Relaxed surfaces of HfIrAs (F-43m)

Miller indices refer to the conventional cell with roughly a = 6.1 Å. A slab's termination, or an adsorbate's site, needn't be the most stable one. Unless it was free, the lattice is the bulk crystal's, which may come from another functional.

A (111) slab with H added as an adsorbate (As9HHf9Ir9), relaxed in RPBE with the first 18 atoms held:
28
Lattice="0 7.5644 0 -6.551 3.7822 0 0 0 23.9147" pbc="T T F"
As -4.367 2.521 6.513
As 0 2.521 6.513
As -2.184 6.304 6.513
Ir -2.184 1.261 7.181
Ir -4.367 5.043 7.181
Ir 0 5.043 7.181
Hf 0 0 8.023
Hf -2.184 3.782 8.023
Hf -4.367 7.564 8.023
As -2.184 1.261 9.816
As -4.367 5.043 9.816
As 0 5.043 9.816
Ir 0 0 10.707
Ir -2.184 3.782 10.707
Ir -4.367 7.564 10.707
Hf -4.367 2.521 11.599
Hf 0 2.521 11.599
Hf -2.184 6.304 11.599
As -6.545 3.778 13.372
As -2.211 3.766 13.369
As -4.368 7.572 13.372
Ir -0.004 2.517 14.3
Ir -2.19 6.302 14.3
Ir -4.334 2.541 14.358
Hf -2.136 1.244 15.143
Hf -0.045 5.017 15.11
Hf -4.358 5.093 15.143
H -4.822 9.824 15.984

A (111) slab with H added as an adsorbate (As9HHf9Ir9), relaxed in RPBE with the first 18 atoms held:
28
Lattice="0 7.5644 0 -6.551 3.7822 0 0 0 23.9147" pbc="T T F"
As -4.367 2.521 6.513
As 0 2.521 6.513
As -2.184 6.304 6.513
Ir -2.184 1.261 7.181
Ir -4.367 5.043 7.181
Ir 0 5.043 7.181
Hf 0 0 8.023
Hf -2.184 3.782 8.023
Hf -4.367 7.564 8.023
As -2.184 1.261 9.816
As -4.367 5.043 9.816
As 0 5.043 9.816
Ir 0 0 10.707
Ir -2.184 3.782 10.707
Ir -4.367 7.564 10.707
Hf -4.367 2.521 11.599
Hf 0 2.521 11.599
Hf -2.184 6.304 11.599
As -0.003 0.001 13.362
As -2.199 3.769 13.375
As -4.364 7.584 13.375
Ir -6.547 6.316 14.302
Ir -2.192 6.293 14.302
Ir -4.349 2.511 14.354
Hf -2.142 1.237 15.124
Hf -0.037 5.02 15.139
Hf -4.366 5.087 15.139
H -4.87 2.812 15.961

A (111) slab with NH2 added as an adsorbate (As9H2Hf9Ir9N), relaxed in RPBE with the first 18 atoms held:
30
Lattice="0 7.5644 0 -6.551 3.7822 0 0 0 23.9147" pbc="T T F"
As -4.367 2.521 6.513
As 0 2.521 6.513
As -2.184 6.304 6.513
Ir -2.184 1.261 7.181
Ir -4.367 5.043 7.181
Ir 0 5.043 7.181
Hf 0 0 8.023
Hf -2.184 3.782 8.023
Hf -4.367 7.564 8.023
As -2.184 1.261 9.816
As -4.367 5.043 9.816
As 0 5.043 9.816
Ir 0 0 10.707
Ir -2.184 3.782 10.707
Ir -4.367 7.564 10.707
Hf -4.367 2.521 11.599
Hf 0 2.521 11.599
Hf -2.184 6.304 11.599
As -6.526 3.795 13.399
As -2.212 3.796 13.402
As -4.368 7.529 13.405
Ir -2.149 6.325 14.248
Ir -0.034 2.542 14.257
Ir -4.367 10.048 14.27
Hf -2.179 1.261 15.117
Hf -0.003 5.047 15.117
Hf -4.381 5.019 15.284
N -4.379 5.024 17.335
H -4.196 4.217 17.93
H -4.579 5.827 17.93
